Relaxed structures: P4mm BaTiO3(110) on F-43m GaAs(110)

1 cell of BaTiO3(110) on 1 of GaAs(110), with [001] along [1-10]; the film is strained by +0.5% and −1.1% in the plane and +0.3% along its normal. The learned potential PET-MAD placed the film on the substrate, for up to three pairs of terminations. DFT then relaxed up to 6 Å on each side of the interface, with the rest of the substrate held and the rest of the film rigid, and the same atoms of each slab alone.

The strained slab of P4mm BaTiO3(110) alone (7 Ba, 21 O and 7 Ti atoms), relaxed in r2SCAN+rVV10:
35
Lattice="3.9949 0 0 0 5.6497 0 0 0 33.6" pbc="T T F"
O 0.062 0.963 7.166
Ba 2.069 2.356 8.212
O 2.053 5.047 8.337
Ti 0.072 5.401 8.408
O 0.051 3.616 9.675
O 0.054 0.877 9.828
O 2.018 2.339 11.141
Ti 0.149 2.438 11.145
Ba 2.085 5.194 11.179
O 0.054 3.76 12.537
O 0.048 0.914 12.596
Ba 2.093 2.38 13.98
Ti 0.139 5.204 13.98
O 2.022 5.206 13.979
O 0.053 0.967 15.392
O 0.052 3.792 15.388
Ti 0.139 2.379 16.799
O 2.022 2.381 16.799
Ba 2.093 5.205 16.799
O 0.052 0.967 18.207
O 0.053 3.791 18.211
Ba 2.093 2.38 19.619
Ti 0.139 5.204 19.619
O 2.022 5.206 19.619
O 0.053 0.967 21.031
O 0.052 3.792 21.027
Ba 2.092 5.239 22.414
O 2.016 2.389 22.46
Ti 0.156 2.474 22.458
O 0.055 0.93 23.782
O 0.046 3.666 23.918
Ti 0.091 5.443 25.188
O 2.044 5.087 25.268
Ba 2.075 2.403 25.404
O 0.059 0.992 26.446
